Relaxed structures: Mo0.75W0.25S2 on WSeS

In the stack, the two sheets are strained by up to about 3% to share a cell.

The stack (Mo9S37Se13W16), relaxed in r2SCAN+rVV10:
75
Lattice="11.3409 0 0 -5.6705 9.8215 0 0 0 23.7264" pbc="T T F"
Se 6.542 0.252 6.965
Se 3.489 1.007 6.966
Se 0.436 1.762 6.965
Se 8.723 2.518 6.966
Se 5.67 3.274 6.966
Se 2.617 4.029 6.965
Se -0.436 4.784 6.964
Se 7.851 5.54 6.965
Se 4.798 6.296 6.966
Se 1.744 7.052 6.965
Se -1.31 7.807 6.965
Se -4.362 8.562 6.966
Se 3.925 9.318 6.966
W 0 0 8.702
W 8.286 0.755 8.702
W 5.234 1.511 8.702
W 2.182 2.267 8.701
W -0.872 3.02 8.7
W 7.415 3.777 8.701
W 4.363 4.534 8.701
W 1.309 5.289 8.698
W -1.746 6.042 8.7
W 6.543 6.799 8.702
W 3.489 7.556 8.701
W 0.433 8.312 8.7
W -2.619 9.066 8.702
S 6.539 0.252 10.267
S 3.49 1.009 10.267
S 0.439 1.763 10.264
S 8.724 2.516 10.266
S 5.671 3.274 10.268
S 2.62 4.033 10.261
S -0.434 4.783 10.257
S 7.851 5.536 10.265
S 4.798 6.298 10.265
S 1.74 7.054 10.259
S -1.312 7.803 10.262
S -4.362 8.562 10.267
S 3.924 9.319 10.267
S 2.204 0.176 13.64
S 7.876 0.165 13.64
S -0.639 1.808 13.64
S 5.03 1.806 13.639
S 2.201 3.434 13.645
S 7.872 3.452 13.64
S -0.643 5.084 13.649
S 5.036 5.077 13.638
S -3.466 6.715 13.641
S 2.207 6.721 13.647
S -0.63 8.358 13.641
S 5.03 8.353 13.64
Mo 0.306 0.177 15.167
Mo 5.978 0.164 15.169
W 3.146 1.806 15.168
Mo 8.823 1.808 15.169
Mo 0.305 3.437 15.17
Mo 5.976 3.45 15.169
W -2.526 5.081 15.169
Mo 3.154 5.079 15.17
Mo 0.307 6.725 15.17
Mo 5.977 6.711 15.168
Mo -2.517 8.355 15.168
W 3.147 8.355 15.168
S 2.204 0.176 16.694
S 7.875 0.164 16.695
S -0.635 1.807 16.697
S 5.03 1.807 16.695
S 2.204 3.438 16.695
S 7.874 3.45 16.695
S -0.641 5.081 16.696
S 5.036 5.081 16.697
S -3.466 6.712 16.695
S 2.204 6.723 16.695
S -0.635 8.355 16.697
S 5.03 8.355 16.694
